Relaxed crystal structures

Hf2TiSiO8 (I-4), relaxed in r2SCAN:
{"group": "I-4", "cell": {"a": 4.842, "c": 10.424}, "sites": [["Hf", "2a", 0, 0, 0], ["Si", "2b", 0, 0, 0.5], ["Ti", "2c", 0, 0.5, 0.25], ["Hf", "2d", 0, 0.5, 0.75], ["O", "8g", 0.1726, 0.2115, 0.1669], ["O", "8g", 0.2377, 0.1741, 0.4195]]}

HfSiOTe3 (Cmmm), relaxed in r2SCAN:
{"group": "Cmmm", "cell": {"a": 8.349, "b": 8.008, "c": 10.028}, "sites": [["Hf", "4e", 0.25, 0.25, 0], ["O", "4g", 0.255, 0, 0], ["Te", "8n", 0, 0.2694, 0.2094], ["Si", "4k", 0, 0, 0.3395], ["Te", "4h", 0.2313, 0, 0.5]]}

K2Hf4Mo3Si3O24 (C2), relaxed in r2SCAN:
{"group": "C2", "cell": {"a": 15.918, "b": 9.16, "c": 9.651, "beta": 122.01}, "sites": [["K", "4c", 0.8004, 0.0535, 0.2401], ["Hf", "4c", 0.9163, -0.0058, 0.7036], ["Hf", "4c", 0.6182, -0.0037, 0.8225], ["Mo", "2a", 0, 0.296, 0], ["Si", "4c", 0.1389, 0.8531, 0.0026], ["Si", "2b", 0, 0.2266, 0.5], ["Mo", "4c", 0.3583, 0.1342, 0.5129], ["O", "4c", 0.9297, 0.1899, 0.8249], ["O", "4c", 0.0557, 0.9355, 0.8336], ["O", "4c", 0.8797, 0.888, 0.8507], ["O", "4c", 0.9362, 0.1189, 0.5471], ["O", "4c", 0.8567, 0.8252, 0.5376], ["O", "4c", 0.7559, 0.0609, 0.5377], ["O", "4c", 0.5725, 0.8269, 0.6607], ["O", "4c", 0.4556, 0.0513, 0.689], ["O", "4c", 0.6242, 0.1239, 0.6526], ["O", "4c", 0.5883, 0.902, 0.9892], ["O", "4c", 0.6428, 0.1814, 0.9629], ["O", "4c", 0.7553, 0.9291, 0.9493]]}

K2Cr3Hf4Si3O24 (C2), relaxed in r2SCAN:
{"group": "C2", "cell": {"a": 15.62, "b": 9.028, "c": 9.571, "beta": 121.75}, "sites": [["K", "4c", 0.7872, 0.047, 0.2456], ["Hf", "4c", 0.9127, -0.0055, 0.7027], ["Hf", "4c", 0.6159, -0.0037, 0.8177], ["Cr", "2a", 0, 0.2897, 0], ["Si", "4c", 0.1394, 0.8538, -0.0009], ["Si", "2b", 0, 0.2248, 0.5], ["Cr", "4c", 0.3547, 0.1421, 0.5036], ["O", "4c", 0.9287, 0.1897, 0.8377], ["O", "4c", 0.054, 0.9378, 0.8318], ["O", "4c", 0.874, 0.8884, 0.8474], ["O", "4c", 0.933, 0.1188, 0.5452], ["O", "4c", 0.8537, 0.8225, 0.5329], ["O", "4c", 0.7494, 0.0686, 0.5295], ["O", "4c", 0.573, 0.8263, 0.66], ["O", "4c", 0.4513, 0.0658, 0.661], ["O", "4c", 0.6394, 0.1266, 0.6619], ["O", "4c", 0.5745, 0.8943, 0.9711], ["O", "4c", 0.6381, 0.1788, 0.96], ["O", "4c", 0.7533, 0.9251, 0.9594]]}

Cs2Cr3Hf4Si3O24 (C2), relaxed in r2SCAN:
{"group": "C2", "cell": {"a": 15.403, "b": 8.852, "c": 9.864, "beta": 120.37}, "sites": [["Cs", "4c", 0.7704, 0.0287, 0.2503], ["Hf", "4c", 0.9172, -0.0045, 0.7157], ["Hf", "4c", 0.6129, -0.0035, 0.8042], ["Cr", "2a", 0, 0.2853, 0], ["Si", "4c", 0.1384, 0.854, 0.001], ["Si", "2b", 0, 0.2252, 0.5], ["Cr", "4c", 0.357, 0.1401, 0.5021], ["O", "4c", 0.9187, 0.1846, 0.8504], ["O", "4c", 0.0604, 0.956, 0.8499], ["O", "4c", 0.8802, 0.8712, 0.8522], ["O", "4c", 0.9409, 0.1186, 0.5636], ["O", "4c", 0.8603, 0.8181, 0.5542], ["O", "4c", 0.7538, 0.0694, 0.5564], ["O", "4c", 0.5782, 0.829, 0.648], ["O", "4c", 0.4432, 0.0463, 0.6504], ["O", "4c", 0.6236, 0.144, 0.6477], ["O", "4c", 0.5632, 0.8912, 0.9449], ["O", "4c", 0.6305, 0.182, 0.9388], ["O", "4c", 0.7489, 0.9217, 0.9403]]}

Na2Cr3Hf4Si3O24 (C2), relaxed in r2SCAN:
{"group": "C2", "cell": {"a": 15.763, "b": 9.112, "c": 9.249, "beta": 123.03}, "sites": [["Na", "4c", 0.8159, 0.0961, 0.2076], ["Hf", "4c", 0.9086, -0.0067, 0.687], ["Hf", "4c", 0.6144, -0.0022, 0.8301], ["Cr", "2a", 0, 0.2928, 0], ["Si", "4c", 0.1395, 0.859, -0.0027], ["Si", "2b", 0, 0.2202, 0.5], ["Cr", "4c", 0.3582, 0.1364, 0.5125], ["O", "4c", 0.9423, 0.1926, 0.8272], ["O", "4c", 0.0511, 0.9318, 0.8144], ["O", "4c", 0.8767, 0.9013, 0.8499], ["O", "4c", 0.9197, 0.1144, 0.5111], ["O", "4c", 0.849, 0.8156, 0.5221], ["O", "4c", 0.7464, 0.0612, 0.5315], ["O", "4c", 0.5645, 0.818, 0.6753], ["O", "4c", 0.4538, 0.0719, 0.6922], ["O", "4c", 0.6235, 0.1079, 0.6435], ["O", "4c", 0.5859, 0.8955, 1.0021], ["O", "4c", 0.6491, 0.1836, 0.9773], ["O", "4c", 0.7564, 0.9366, 0.9656]]}

Na2Cr3Hf4Si3O24 (P-1), relaxed in r2SCAN:
{"group": "P-1", "cell": {"a": 9.076, "b": 9.137, "c": 16.542, "alpha": 106.03, "beta": 74.04, "gamma": 120}, "sites": [["Na", "2i", 0.9943, 0.3344, 0.0776], ["Na", "2i", 0.2743, 0.7534, 0.2172], ["Hf", "2i", 0.8164, 0.1796, 0.542], ["Hf", "2i", 0.9371, 0.0617, 0.195], ["Hf", "2i", 0.569, 0.4182, 0.2653], ["Hf", "2i", 0.6685, 0.3218, 0.9764], ["Cr", "2i", 0.1639, 0.1318, 0.3768], ["Cr", "2i", 0.8647, 0.4047, 0.3774], ["Cr", "2i", 0.5935, 0.836, 0.3779], ["Si", "2i", 0.3404, 0.39, 0.1271], ["Si", "2i", 0.6126, 0.085, 0.1249], ["Si", "2i", 0.9191, 0.6548, 0.1236], ["O", "2i", 0.0854, 0.0962, 0.2936], ["O", "2i", 0.9144, 0.2821, 0.2978], ["O", "2i", 0.7272, 0.928, 0.2997], ["O", "2i", 0.0327, 0.167, 0.4638], ["O", "2i", 0.6609, 0.9555, 0.4693], ["O", "2i", 0.8156, 0.3252, 0.4663], ["O", "2i", 0.1383, 0.2381, 0.1389], ["O", "2i", 0.7671, 0.066, 0.1484], ["O", "2i", 0.9485, 0.8523, 0.143], ["O", "2i", 0.8171, 0.0408, 0.6211], ["O", "2i", 0.6007, 0.1842, 0.623], ["O", "2i", 0.9655, 0.3992, 0.6158], ["O", "2i", 0.4058, 0.4364, 0.219], ["O", "2i", 0.548, 0.1935, 0.2122], ["O", "2i", 0.7892, 0.5667, 0.2074], ["O", "2i", 0.4563, 0.3186, 0.0538], ["O", "2i", 0.8302, 0.5557, 0.04], ["O", "2i", 0.707, 0.2005, 0.0507], ["O", "2i", 0.3501, 0.2969, 0.3729], ["O", "2i", 0.7027, 0.4178, 0.3647], ["O", "2i", 0.5794, 0.6498, 0.3686], ["O", "2i", 0.665, 0.4476, 0.8886], ["O", "2i", 0.9025, 0.35, 0.8853], ["O", "2i", 0.5471, 0.0988, 0.8939]]}

Na2Cr3Hf4Si3O24 (P1), relaxed in r2SCAN:
{"group": "P1", "cell": {"a": 15.837, "b": 9.109, "c": 9.422, "alpha": 90.21, "beta": 123.76, "gamma": 90.7}, "sites": [["Na", "1a", 0.4618, 0.1307, -0.072], ["Na", "1a", 0.6615, 0.5721, 0.7804], ["Na", "1a", 0.3659, 0.4233, 0.3215], ["Na", "1a", 0.3372, 0.8187, 0.5706], ["Hf", "1a", 0.8885, -0.0037, 0.6676], ["Hf", "1a", 0.4005, 0.5005, 0.6935], ["Hf", "1a", 0.1185, -0.0087, 0.3411], ["Hf", "1a", 0.5863, 0.5115, 0.2922], ["Hf", "1a", 0.8928, 0.498, 0.1731], ["Hf", "1a", 0.1208, 0.5053, 0.8173], ["Hf", "1a", 0.3979, 0.0026, 0.1864], ["Hf", "1a", 0.592, -0.0045, 0.818], ["Cr", "1a", 0.0042, 0.2875, 0.0009], ["Cr", "1a", 0.1346, 0.8608, -0.0129], ["Cr", "1a", 0.8581, 0.8663, 0.0076], ["Cr", "1a", -0.0011, 0.2065, 0.494], ["Cr", "1a", 0.8599, 0.6259, 0.5146], ["Cr", "1a", 0.6425, 0.1543, 0.499], ["Si", "1a", 0.4936, 0.7885, -0.0034], ["Si", "1a", 0.6381, 0.3625, 0.0021], ["Si", "1a", 0.3602, 0.3514, 0], ["Si", "1a", 0.5026, 0.7211, 0.5028], ["Si", "1a", 0.3634, 0.1451, 0.4968], ["Si", "1a", 0.1432, 0.6291, 0.4887], ["O", "1a", 0.9451, 0.1803, 0.8289], ["O", "1a", 0.0419, 0.924, 0.8027], ["O", "1a", 0.8762, 0.8934, 0.8525], ["O", "1a", 0.9193, 0.0949, 0.5026], ["O", "1a", 0.8521, 0.8071, 0.5327], ["O", "1a", 0.7521, 0.0792, 0.5437], ["O", "1a", 0.0613, 0.1852, 0.1694], ["O", "1a", 0.955, 0.9303, 0.1869], ["O", "1a", 0.1094, 0.8918, 0.1309], ["O", "1a", 0.0858, 0.1101, 0.4944], ["O", "1a", 0.1491, 0.8079, 0.4611], ["O", "1a", 0.2552, 0.0609, 0.4412], ["O", "1a", 0.4221, 0.6944, 0.8235], ["O", "1a", 0.5542, 0.4572, 0.8389], ["O", "1a", 0.3806, 0.3787, 0.854], ["O", "1a", 0.4233, 0.6213, 0.5228], ["O", "1a", 0.3658, 0.3147, 0.5424], ["O", "1a", 0.2472, 0.5624, 0.5318], ["O", "1a", 0.5627, 0.6861, 0.1608], ["O", "1a", 0.447, 0.4287, 0.1812], ["O", "1a", 0.6298, 0.3859, 0.1649], ["O", "1a", 0.5743, 0.6117, 0.4772], ["O", "1a", 0.6487, 0.3304, 0.4906], ["O", "1a", 0.7574, 0.5518, 0.4786], ["O", "1a", 0.4383, 0.8349, 0.3476], ["O", "1a", 0.55, 0.0889, 0.3162], ["O", "1a", 0.3753, 0.1345, 0.3384], ["O", "1a", 0.4254, 0.8988, 0.0279], ["O", "1a", 0.359, 0.1773, 0.0269], ["O", "1a", 0.2389, 0.9422, 0.0403], ["O", "1a", 0.5794, 0.8115, 0.6824], ["O", "1a", 0.4453, 0.0472, 0.6606], ["O", "1a", 0.6265, 0.1138, 0.6488], ["O", "1a", 0.5696, 0.8965, 0.9766], ["O", "1a", 0.6241, 0.1895, 0.9477], ["O", "1a", 0.7591, 0.952, 0.9665], ["O", "1a", 0.9363, 0.3003, 0.3198], ["O", "1a", 0.0383, 0.5647, 0.3195], ["O", "1a", 0.8719, 0.5929, 0.3556], ["O", "1a", 0.9203, 0.3906, 0.0047], ["O", "1a", 0.8416, 0.6868, 0.0205], ["O", "1a", 0.7499, 0.425, 0.0464], ["O", "1a", 0.0534, 0.314, 0.661], ["O", "1a", 0.9572, 0.5615, 0.691], ["O", "1a", 0.1286, 0.6076, 0.6475], ["O", "1a", 0.0851, 0.39, 0.9911], ["O", "1a", 0.1468, 0.6828, 0.9754], ["O", "1a", 0.253, 0.4216, 0.9564]]}

K2Cr3Hf4Si3O24 (C2), relaxed in PBE0:
{"group": "C2", "cell": {"a": 15.64, "b": 9.023, "c": 9.577, "beta": 121.66}, "sites": [["K", "4c", 0.7889, 0.0502, 0.2453], ["Hf", "4c", 0.9131, -0.0059, 0.7034], ["Hf", "4c", 0.6164, -0.0038, 0.8174], ["Cr", "2a", 0, 0.2894, 0], ["Si", "4c", 0.1396, 0.8535, -0.0002], ["Si", "2b", 0, 0.225, 0.5], ["Cr", "4c", 0.3547, 0.1425, 0.5035], ["O", "4c", 0.9288, 0.1898, 0.8404], ["O", "4c", 0.0538, 0.9378, 0.8338], ["O", "4c", 0.8732, 0.888, 0.8465], ["O", "4c", 0.9337, 0.1189, 0.5466], ["O", "4c", 0.8545, 0.8214, 0.534], ["O", "4c", 0.7483, 0.07, 0.5296], ["O", "4c", 0.5731, 0.8265, 0.6594], ["O", "4c", 0.4499, 0.0665, 0.6584], ["O", "4c", 0.639, 0.1266, 0.6602], ["O", "4c", 0.5724, 0.8929, 0.968], ["O", "4c", 0.6381, 0.1787, 0.9594], ["O", "4c", 0.7532, 0.9246, 0.9591]]}

Ca2CrHf4V2Si3O24 (C2), relaxed in r2SCAN:
{"group": "C2", "cell": {"a": 15.744, "b": 9.112, "c": 9.137, "beta": 124.33}, "sites": [["Ca", "4c", 0.7712, 0.0286, 0.2539], ["Hf", "4c", 0.902, -0.0075, 0.6863], ["Hf", "4c", 0.614, 0.0006, 0.8234], ["Cr", "2a", 0, 0.3, 0], ["Si", "4c", 0.146, 0.8548, 0.0009], ["Si", "2b", 0, 0.2185, 0.5], ["V", "4c", 0.3527, 0.148, 0.5053], ["O", "4c", 0.9471, 0.1989, 0.8238], ["O", "4c", 0.0409, 0.9106, 0.82], ["O", "4c", 0.8537, 0.911, 0.8298], ["O", "4c", 0.9183, 0.1128, 0.5057], ["O", "4c", 0.8419, 0.8375, 0.49], ["O", "4c", 0.7448, 0.0771, 0.4883], ["O", "4c", 0.5643, 0.8195, 0.6773], ["O", "4c", 0.4662, 0.0919, 0.6851], ["O", "4c", 0.6594, 0.1, 0.6842], ["O", "4c", 0.5916, 0.9038, 0.0189], ["O", "4c", 0.6593, 0.1768, 1.0079], ["O", "4c", 0.7608, 0.9288, 1.0052]]}

Ag2Cr3Hf4Si3O24 (P1), relaxed in r2SCAN:
{"group": "P1", "cell": {"a": 15.88, "b": 9.164, "c": 9.319, "alpha": 90.01, "beta": 124.71, "gamma": 90.16}, "sites": [["Ag", "1a", 0.776, 0.1194, 0.239], ["Ag", "1a", 0.672, 0.5299, 0.7548], ["Ag", "1a", 0.3162, 0.4989, 0.2593], ["Ag", "1a", 0.3069, 0.0964, 0.7586], ["Hf", "1a", 0.8916, -0.0015, 0.6626], ["Hf", "1a", 0.3872, 0.4918, 0.6623], ["Hf", "1a", 0.1186, -0.0051, 0.3587], ["Hf", "1a", 0.5981, 0.5009, 0.3144], ["Hf", "1a", 0.897, 0.4848, 0.1851], ["Hf", "1a", 0.1187, 0.4891, 0.8143], ["Hf", "1a", 0.3858, 0.0031, 0.1814], ["Hf", "1a", 0.5968, 0.0092, 0.8137], ["Cr", "1a", 0.0044, 0.2831, 0.003], ["Cr", "1a", 0.1417, 0.8465, 0.0002], ["Cr", "1a", 0.8545, 0.8626, -0.0027], ["Cr", "1a", 0.499, 0.7946, 0.0006], ["Cr", "1a", 0.8584, 0.6346, 0.5131], ["Cr", "1a", 0.6474, 0.1494, 0.5065], ["Si", "1a", 0.001, 0.2114, 0.4992], ["Si", "1a", 0.6388, 0.3686, -0.0007], ["Si", "1a", 0.3622, 0.3548, 0.0002], ["Si", "1a", 0.5012, 0.7247, 0.5018], ["Si", "1a", 0.3544, 0.1509, 0.4871], ["Si", "1a", 0.142, 0.6354, 0.4957], ["O", "1a", 0.9409, 0.1756, 0.8287], ["O", "1a", 0.0328, 0.9006, 0.8208], ["O", "1a", 0.8457, 0.8986, 0.8152], ["O", "1a", 0.9221, 0.1006, 0.5093], ["O", "1a", 0.8438, 0.8146, 0.5113], ["O", "1a", 0.7431, 0.0798, 0.5041], ["O", "1a", 0.0697, 0.1831, 0.1758], ["O", "1a", 0.9617, 0.9311, 0.1619], ["O", "1a", 0.1442, 0.897, 0.1689], ["O", "1a", 0.081, 0.1128, 0.4892], ["O", "1a", 0.1414, 0.8117, 0.4731], ["O", "1a", 0.2629, 0.0703, 0.4897], ["O", "1a", 0.4374, 0.6921, 0.8314], ["O", "1a", 0.5399, 0.4344, 0.8244], ["O", "1a", 0.3632, 0.3941, 0.8338], ["O", "1a", 0.4227, 0.6205, 0.5151], ["O", "1a", 0.3477, 0.3249, 0.4975], ["O", "1a", 0.2432, 0.5693, 0.5231], ["O", "1a", 0.566, 0.6971, 0.18], ["O", "1a", 0.4595, 0.422, 0.1814], ["O", "1a", 0.6414, 0.4057, 0.173], ["O", "1a", 0.581, 0.6188, 0.4888], ["O", "1a", 0.6512, 0.3275, 0.4988], ["O", "1a", 0.7616, 0.5574, 0.4981], ["O", "1a", 0.4383, 0.8256, 0.3276], ["O", "1a", 0.5399, 0.0877, 0.3393], ["O", "1a", 0.3428, 0.1092, 0.3089], ["O", "1a", 0.4157, 0.8967, 0.0048], ["O", "1a", 0.3594, 0.1773, 0.018], ["O", "1a", 0.2368, 0.9223, 0.0042], ["O", "1a", 0.5687, 0.8274, 0.6747], ["O", "1a", 0.4614, 0.0903, 0.6558], ["O", "1a", 0.6607, 0.1089, 0.6883], ["O", "1a", 0.5792, 0.9032, 0.9913], ["O", "1a", 0.6462, 0.1901, 0.9829], ["O", "1a", 0.7602, 0.9398, 0.9935], ["O", "1a", 0.9278, 0.3039, 0.3212], ["O", "1a", 0.0362, 0.568, 0.3273], ["O", "1a", 0.8596, 0.5927, 0.3446], ["O", "1a", 0.9205, 0.3841, 0.0084], ["O", "1a", 0.8509, 0.6859, 0.0203], ["O", "1a", 0.7412, 0.4399, 0.0199], ["O", "1a", 0.0589, 0.3146, 0.669], ["O", "1a", 0.9636, 0.5827, 0.6928], ["O", "1a", 0.1397, 0.6059, 0.6666], ["O", "1a", 0.0822, 0.3877, 0.9903], ["O", "1a", 0.1523, 0.6692, 1.0002], ["O", "1a", 0.2618, 0.4229, 0.9858]]}

Au2Cr3Hf4Si3O24 (P1), relaxed in r2SCAN:
{"group": "P1", "cell": {"a": 16.014, "b": 9.248, "c": 9.248, "alpha": 89.99, "beta": 125.41, "gamma": 90.05}, "sites": [["Au", "1a", 0.777, 0.1395, 0.2415], ["Au", "1a", 0.6683, 0.5242, 0.7459], ["Au", "1a", 0.3346, 0.529, 0.2556], ["Au", "1a", 0.3043, 0.1095, 0.7509], ["Hf", "1a", 0.8891, 0.0036, 0.6553], ["Hf", "1a", 0.3808, 0.4912, 0.6565], ["Hf", "1a", 0.1183, -0.008, 0.3646], ["Hf", "1a", 0.6047, 0.4981, 0.3181], ["Hf", "1a", 0.8968, 0.4945, 0.178], ["Hf", "1a", 0.1209, 0.4861, 0.8209], ["Hf", "1a", 0.385, 0.0044, 0.1802], ["Hf", "1a", 0.5996, 0.0057, 0.8207], ["Cr", "1a", 0.0038, 0.2815, 0.0014], ["Cr", "1a", 0.1394, 0.8508, -0.0002], ["Cr", "1a", 0.8566, 0.8626, -0.0071], ["Cr", "1a", 0.4979, 0.7938, -0.0007], ["Cr", "1a", 0.8584, 0.6387, 0.5018], ["Cr", "1a", 0.6454, 0.1484, 0.5047], ["Si", "1a", 0.0022, 0.2198, 0.5019], ["Si", "1a", 0.6381, 0.3712, -0.0031], ["Si", "1a", 0.3635, 0.3575, 0.0022], ["Si", "1a", 0.5036, 0.727, 0.5045], ["Si", "1a", 0.356, 0.1483, 0.4924], ["Si", "1a", 0.1412, 0.6383, 0.4949], ["O", "1a", 0.9355, 0.1829, 0.8181], ["O", "1a", 0.0361, 0.9255, 0.8232], ["O", "1a", 0.8524, 0.8987, 0.8136], ["O", "1a", 0.9131, 0.1178, 0.4945], ["O", "1a", 0.8576, 0.818, 0.5144], ["O", "1a", 0.7361, 0.0602, 0.5068], ["O", "1a", 0.07, 0.1758, 0.1711], ["O", "1a", 0.9636, 0.9272, 0.1653], ["O", "1a", 0.145, 0.8935, 0.1752], ["O", "1a", 0.0711, 0.1129, 0.4762], ["O", "1a", 0.1426, 0.8142, 0.4882], ["O", "1a", 0.2668, 0.0635, 0.5006], ["O", "1a", 0.4355, 0.697, 0.8227], ["O", "1a", 0.5315, 0.4261, 0.8264], ["O", "1a", 0.3541, 0.4136, 0.8308], ["O", "1a", 0.4189, 0.6234, 0.5035], ["O", "1a", 0.3444, 0.318, 0.5068], ["O", "1a", 0.2392, 0.5749, 0.5118], ["O", "1a", 0.5621, 0.6899, 0.1772], ["O", "1a", 0.471, 0.4036, 0.1833], ["O", "1a", 0.652, 0.4167, 0.1792], ["O", "1a", 0.5839, 0.6174, 0.4964], ["O", "1a", 0.6633, 0.322, 0.4993], ["O", "1a", 0.7623, 0.575, 0.497], ["O", "1a", 0.446, 0.8324, 0.333], ["O", "1a", 0.5339, 0.1001, 0.3308], ["O", "1a", 0.3405, 0.1063, 0.3088], ["O", "1a", 0.4177, 0.8936, 0.0106], ["O", "1a", 0.3498, 0.1792, -0.001], ["O", "1a", 0.2395, 0.9129, 0.0124], ["O", "1a", 0.568, 0.8249, 0.6819], ["O", "1a", 0.4655, 0.0884, 0.6583], ["O", "1a", 0.6543, 0.1163, 0.6865], ["O", "1a", 0.5797, 0.9021, 0.997], ["O", "1a", 0.6495, 0.1911, 0.9953], ["O", "1a", 0.7612, 0.9388, 0.9824], ["O", "1a", 0.9382, 0.3308, 0.3386], ["O", "1a", 0.0324, 0.5838, 0.3183], ["O", "1a", 0.8454, 0.6004, 0.318], ["O", "1a", 0.9224, 0.3805, 0.0132], ["O", "1a", 0.851, 0.688, 0.0117], ["O", "1a", 0.7353, 0.4394, -0.0026], ["O", "1a", 0.0692, 0.3033, 0.689], ["O", "1a", 0.9636, 0.5699, 0.6711], ["O", "1a", 0.1419, 0.5921, 0.6666], ["O", "1a", 0.0807, 0.3873, 0.9908], ["O", "1a", 0.1356, 0.6757, -0.0221], ["O", "1a", 0.2707, 0.4298, 1.0104]]}

Ag2Cr3Hf4Si3O24 (C2), relaxed in r2SCAN:
{"group": "C2", "cell": {"a": 15.889, "b": 9.169, "c": 9.196, "beta": 123.81}, "sites": [["Ag", "4c", 0.7807, 0.1146, 0.2438], ["Hf", "4c", 0.9043, -0.0083, 0.6843], ["Hf", "4c", 0.6184, -0.0062, 0.8365], ["Cr", "2a", 0, 0.2914, 0], ["Si", "4c", 0.1398, 0.8595, -0.0038], ["Si", "2b", 0, 0.2217, 0.5], ["Cr", "4c", 0.3565, 0.1385, 0.5095], ["O", "4c", 0.9419, 0.1913, 0.8247], ["O", "4c", 0.0425, 0.9201, 0.814], ["O", "4c", 0.8667, 0.9062, 0.8403], ["O", "4c", 0.9191, 0.1168, 0.5093], ["O", "4c", 0.8466, 0.8173, 0.5129], ["O", "4c", 0.7426, 0.0645, 0.51], ["O", "4c", 0.5622, 0.8227, 0.6744], ["O", "4c", 0.4594, 0.0803, 0.6858], ["O", "4c", 0.6399, 0.1024, 0.6613], ["O", "4c", 0.5853, 0.895, 0.0042], ["O", "4c", 0.6476, 0.1821, 0.9847], ["O", "4c", 0.7594, 0.9315, 0.9797]]}

Ag2Cr3Hf4Si3O24 (Pnc2), relaxed in r2SCAN:
{"group": "Pnc2", "cell": {"a": 9.429, "b": 12.858, "c": 9.095}, "sites": [["Ag", "4c", 0.0489, 0.1657, 0.2026], ["Hf", "4c", 0.1937, 0.3945, 0.2466], ["Hf", "4c", 0.2735, 0.626, 0.7534], ["Si", "2a", 0, 0, 0.4656], ["Si", "4c", 0.8653, 0.3548, 0.3928], ["Cr", "2b", 0.5, 0, 0.5327], ["Cr", "4c", 0.6295, 0.6457, 0.6057], ["O", "4c", 0.8251, 0.4666, 0.3241], ["O", "4c", 0.0318, 0.328, 0.3576], ["O", "4c", 0.8436, 0.3607, 0.5701], ["O", "4c", 0.7641, 0.2654, 0.3257], ["O", "4c", 0.8886, 0.0595, 0.3576], ["O", "4c", 0.0854, 0.0838, 0.5646], ["O", "4c", 0.6654, 0.5319, 0.6749], ["O", "4c", 0.4625, 0.6733, 0.6369], ["O", "4c", 0.6605, 0.6443, 0.4297], ["O", "4c", 0.7347, 0.7343, 0.6846], ["O", "4c", 0.611, 0.9352, 0.6354], ["O", "4c", 0.4144, 0.9173, 0.4281]]}

Ag2Cr3Hf4Si3O24 (R32), relaxed in r2SCAN:
{"group": "R32", "cell": {"a": 9.131, "c": 22.873}, "sites": [["Ag", "6c", 0, 0, 0.2518], ["Hf", "6c", 0, 0, 0.1183], ["Hf", "6c", 0, 0, 0.4014], ["Cr", "9d", 0.2888, 0, 0], ["Si", "9e", 0.712, 0, 0.5], ["O", "18f", 0.1831, 0.9958, 0.942], ["O", "18f", 0.1911, 0.1671, 0.8345], ["O", "18f", 0.8162, 0.0082, 0.5583], ["O", "18f", 0.812, 0.8373, 0.6666]]}
